Relaxed point defects in Ag7V8O24 (P2)

Each is one defect in a periodic cell, named by the atoms that it adds and removes. Nearby atoms may have rearranged, and its site needn't be the most stable one. Unless it was free, the lattice is the bulk crystal's, which may come from another functional.

One O vacancy (Ag14O47V16), relaxed in r2SCAN:
77
Lattice="10.6449 0 -0.1347 -19.2184 9.885 -5.1533 19.2184 9.885 5.1533" pbc="T T T"
O -10.497 10.455 -4.478
O -13.176 10.197 -3.768
O -5.477 9.906 -3.535
O -3.032 7.495 -3.329
O -8.089 9.304 -2.997
Ag -3.783 12.285 -2.927
O -7.375 11.969 -2.841
V -7.138 13.75 -2.765
V -0.875 14.004 -2.65
Ag -4.227 5.692 -2.64
V -2.582 8.93 -2.629
V -6.856 10.293 -2.564
Ag 0.923 7.487 -2.548
Ag 0.61 10.676 -2.376
O -0.706 12.454 -2.179
O -5.639 14.003 -2.16
O -1.029 8.787 -2.077
O 2.376 14.448 -1.8
O 2.208 4.803 -1.747
O -0.661 15.126 -1.264
O -0.775 5.248 -1.234
O -3.62 9.244 -1.181
O 4.224 9.976 -1.038
O 6.838 12.037 -0.845
O 6.936 2.175 -0.563
O 7.218 5.773 -0.613
O 7.384 15.63 -0.608
O 1.716 16.973 -0.509
O 1.533 7.208 -0.442
Ag 5.54 7.463 -0.442
O 1.638 10.691 -0.326
V 2.227 5.718 -0.244
V 2.209 15.417 -0.249
Ag 5.526 17.001 -0.243
Ag 5.454 4.04 -0.102
V 7.174 10.589 -0.096
Ag 5.551 13.85 -0.08
Ag 10.618 18.948 -0.12
V 7.217 0.647 0.02
V 8.787 5.696 -0.03
Ag 10.541 9.055 -0.045
V 8.931 15.558 -0.008
V 3.219 0.806 0.084
O 3.824 5.948 0.19
O 3.684 2.382 0.321
V 3.165 10.692 0.286
O 8.736 10.571 0.41
O 3.737 15.464 0.404
O 9.205 7.178 0.582
O 3.664 12.239 0.583
O 9.363 17.06 0.57
O 11.817 14.629 0.8
O 12.017 4.733 0.89
O 8.809 4.507 1.294
O 6.107 10.374 1.339
O 8.872 14.397 1.336
O 13.884 9.648 1.586
O 16.506 7.667 1.769
O 16.775 4.335 1.94
O 16.841 13.994 1.939
O 11.251 8.978 2.186
O 11.49 12.23 2.305
Ag 15.113 5.939 2.408
V 11.855 13.809 2.393
V 16.841 9.112 2.492
Ag 9.614 10.862 2.53
Ag 15.219 12.33 2.529
V 18.408 13.956 2.546
Ag 20.101 7.432 2.639
V 12.796 8.88 2.765
O 13.227 7.286 2.963
O 18.421 9.096 3.002
O 18.728 12.449 3.044
O 13.42 13.984 2.976
O 15.793 9.361 3.936
O 23.53 9.787 4.177
O 20.911 10.621 4.639
